Relaxed structures: Fm-3m Cu(100) on Pnma Sr2Ge(001)

13 cells of Cu(100) on 2 of Sr2Ge(001), with [01-2] along [100]; the film is strained by +4.5% and −3.7% in the plane and −0.3% along its normal. The learned potential PET-MAD placed the film on the substrate, for up to three pairs of terminations. DFT then relaxed up to 6 Å on each side of the interface, with the rest of the substrate held and the rest of the film rigid, and the same atoms of each slab alone.

The interface (Cu91Ge20Sr40), relaxed in r2SCAN+rVV10:
151
Lattice="0 8.1103 0 -10.2805 0 0 0 0 48" pbc="T T F"
Sr -6.424 3.68 6.664
Sr -1.284 3.68 6.664
Sr -9.003 7.034 7.306
Sr -3.863 7.034 7.306
Ge -8.999 2.035 7.462
Ge -3.858 2.035 7.462
Sr -6.429 1.112 9.063
Sr -1.289 1.112 9.063
Ge -6.433 6.03 9.102
Ge -1.293 6.03 9.102
Sr -8.998 3.962 9.912
Sr -3.858 3.962 9.912
Sr -8.995 7.96 11.352
Sr -3.855 7.96 11.352
Ge -6.425 2.056 12.054
Ge -1.285 2.056 12.054
Sr -6.425 5.287 12.276
Sr -1.285 5.287 12.276
Sr -8.995 2.823 13.781
Sr -3.855 2.823 13.781
Ge -8.995 6.054 14.003
Ge -3.855 6.054 14.003
Sr -6.425 0.151 14.705
Sr -1.285 0.151 14.705
Sr -6.425 4.206 16.137
Sr -1.285 4.206 16.137
Ge -8.995 1.999 16.839
Ge -3.855 1.999 16.839
Sr -8.995 6.878 17.06
Sr -3.855 6.878 17.06
Sr -6.425 1.232 18.566
Sr -1.285 1.232 18.566
Ge -6.425 6.111 18.787
Ge -1.285 6.111 18.787
Sr -8.995 3.904 19.49
Sr -3.855 3.904 19.49
Sr -8.995 7.96 20.921
Sr -3.855 7.96 20.921
Ge -6.425 2.056 21.623
Ge -1.285 2.056 21.623
Sr -6.425 5.287 21.845
Sr -1.285 5.287 21.845
Sr -8.995 2.823 23.35
Sr -3.855 2.823 23.35
Ge -8.995 6.054 23.572
Ge -3.855 6.054 23.572
Sr -1.297 0.157 24.248
Sr -6.411 0.143 24.305
Sr -1.294 4.123 25.623
Sr -6.42 4.216 25.564
Ge -3.799 1.848 26.252
Ge -9.021 1.867 26.261
Sr -9.048 6.934 26.791
Sr -3.796 6.925 26.835
Sr -6.42 1.057 28.235
Sr -1.242 1.13 28.279
Ge -6.437 5.885 28.325
Sr -3.953 3.84 28.591
Sr -8.906 3.923 28.569
Ge -1.316 5.902 28.791
Cu -5.354 5.775 30.627
Cu -7.703 6.37 30.558
Cu -10.114 6.908 30.593
Cu -2.213 7.585 30.725
Cu -4.598 0.071 30.831
Cu -0.636 4.376 30.79
Cu -2.911 5.222 30.832
Cu -9.329 1.327 30.856
Cu -6.175 3.128 30.895
Cu -6.972 0.735 31.005
Cu -1.425 1.961 31.009
Cu -3.805 2.409 31.005
Cu -8.512 3.715 31.18
Cu -4.578 4.21 32.51
Cu -8.542 7.772 32.538
Cu -0.594 0.289 32.575
Cu -2.237 3.569 32.622
Cu -6.924 4.843 32.574
Cu -9.333 5.445 32.56
Cu -1.399 6.024 32.62
Cu -3.803 6.616 32.608
Cu -6.151 7.212 32.606
Cu -2.967 0.89 32.652
Cu -5.364 1.587 32.687
Cu -10.16 2.863 32.684
Cu -7.745 2.181 32.764
Cu -4.569 0.043 34.437
Cu -6.953 0.632 34.435
Cu -9.341 1.264 34.408
Cu -1.426 1.917 34.395
Cu -3.787 2.573 34.37
Cu -6.147 3.219 34.392
Cu -8.534 3.839 34.398
Cu -0.632 4.447 34.409
Cu -3.009 5.064 34.42
Cu -5.371 5.672 34.414
Cu -7.743 6.298 34.415
Cu -10.102 6.912 34.423
Cu -2.195 7.522 34.432
Cu -0.625 0.368 36.213
Cu -2.997 0.992 36.213
Cu -5.37 1.615 36.213
Cu -7.742 2.239 36.213
Cu -10.115 2.863 36.213
Cu -2.207 3.487 36.213
Cu -4.579 4.111 36.213
Cu -6.952 4.735 36.213
Cu -9.324 5.359 36.213
Cu -1.416 5.983 36.213
Cu -3.788 6.606 36.213
Cu -6.161 7.23 36.213
Cu -8.533 7.854 36.213
Cu -4.578 0.056 37.961
Cu -6.95 0.68 37.961
Cu -9.323 1.304 37.961
Cu -1.415 1.928 37.961
Cu -3.787 2.552 37.961
Cu -6.159 3.176 37.961
Cu -8.532 3.8 37.961
Cu -0.624 4.423 37.961
Cu -2.996 5.047 37.961
Cu -5.369 5.671 37.961
Cu -7.741 6.295 37.961
Cu -10.114 6.919 37.961
Cu -2.205 7.543 37.961
Cu -0.627 0.367 39.734
Cu -2.999 0.99 39.734
Cu -5.372 1.614 39.734
Cu -7.744 2.238 39.734
Cu -10.116 2.862 39.734
Cu -2.208 3.486 39.734
Cu -4.581 4.11 39.734
Cu -6.953 4.734 39.734
Cu -9.325 5.357 39.734
Cu -1.418 5.981 39.734
Cu -3.79 6.605 39.734
Cu -6.162 7.229 39.734
Cu -8.535 7.853 39.734
Cu -4.579 0.054 41.446
Cu -6.952 0.678 41.446
Cu -9.324 1.302 41.446
Cu -1.416 1.926 41.446
Cu -3.788 2.55 41.446
Cu -6.161 3.174 41.446
Cu -8.533 3.797 41.446
Cu -0.625 4.421 41.446
Cu -2.998 5.045 41.446
Cu -5.37 5.669 41.446
Cu -7.742 6.293 41.446
Cu -10.115 6.917 41.446
Cu -2.207 7.541 41.446

The strained slab of Fm-3m Cu(100) alone (Cu91), relaxed in r2SCAN+rVV10:
91
Lattice="0 8.1103 0 -10.2805 0 0 0 0 24" pbc="T T F"
Cu -4.577 0.051 6.686
Cu -6.949 0.676 6.686
Cu -9.322 1.299 6.686
Cu -1.413 1.923 6.686
Cu -3.786 2.546 6.686
Cu -6.158 3.171 6.686
Cu -8.531 3.793 6.686
Cu -0.623 4.418 6.686
Cu -2.995 5.042 6.686
Cu -5.368 5.666 6.686
Cu -7.74 6.29 6.686
Cu -10.113 6.915 6.686
Cu -2.205 7.538 6.686
Cu -0.623 0.363 8.414
Cu -2.995 0.987 8.414
Cu -5.368 1.611 8.414
Cu -7.74 2.235 8.414
Cu -10.113 2.859 8.414
Cu -2.204 3.482 8.413
Cu -4.577 4.106 8.413
Cu -6.949 4.73 8.413
Cu -9.322 5.354 8.413
Cu -1.414 5.978 8.413
Cu -3.786 6.602 8.413
Cu -6.159 7.226 8.413
Cu -8.531 7.85 8.414
Cu -4.577 0.051 10.204
Cu -6.949 0.675 10.204
Cu -9.322 1.299 10.204
Cu -1.414 1.923 10.204
Cu -3.786 2.547 10.204
Cu -6.159 3.171 10.204
Cu -8.531 3.795 10.204
Cu -0.623 4.419 10.204
Cu -2.995 5.042 10.204
Cu -5.368 5.666 10.204
Cu -7.74 6.29 10.204
Cu -10.113 6.914 10.204
Cu -2.204 7.538 10.204
Cu -0.623 0.363 12.002
Cu -2.995 0.987 12.002
Cu -5.368 1.611 12.002
Cu -7.74 2.235 12.002
Cu -10.112 2.859 12.002
Cu -2.204 3.483 12.002
Cu -4.577 4.107 12.002
Cu -6.949 4.731 12.002
Cu -9.322 5.354 12.002
Cu -1.413 5.978 12.002
Cu -3.786 6.602 12.002
Cu -6.158 7.226 12.002
Cu -8.531 7.85 12.002
Cu -4.575 0.052 13.749
Cu -6.948 0.676 13.749
Cu -9.32 1.3 13.749
Cu -1.412 1.924 13.749
Cu -3.785 2.548 13.749
Cu -6.157 3.171 13.749
Cu -8.53 3.795 13.749
Cu -0.622 4.419 13.749
Cu -2.994 5.043 13.749
Cu -5.366 5.667 13.749
Cu -7.739 6.291 13.749
Cu -10.111 6.915 13.749
Cu -2.203 7.538 13.749
Cu -0.624 0.362 15.522
Cu -2.997 0.986 15.522
Cu -5.369 1.61 15.522
Cu -7.742 2.234 15.522
Cu -10.114 2.858 15.522
Cu -2.206 3.482 15.522
Cu -4.578 4.106 15.522
Cu -6.951 4.729 15.522
Cu -9.323 5.353 15.522
Cu -1.415 5.977 15.522
Cu -3.788 6.601 15.522
Cu -6.16 7.225 15.522
Cu -8.532 7.849 15.522
Cu -4.577 0.05 17.234
Cu -6.949 0.674 17.234
Cu -9.322 1.298 17.234
Cu -1.414 1.922 17.234
Cu -3.786 2.545 17.234
Cu -6.159 3.169 17.234
Cu -8.531 3.793 17.234
Cu -0.623 4.417 17.234
Cu -2.995 5.041 17.234
Cu -5.368 5.665 17.234
Cu -7.74 6.289 17.234
Cu -10.113 6.912 17.234
Cu -2.204 7.536 17.234
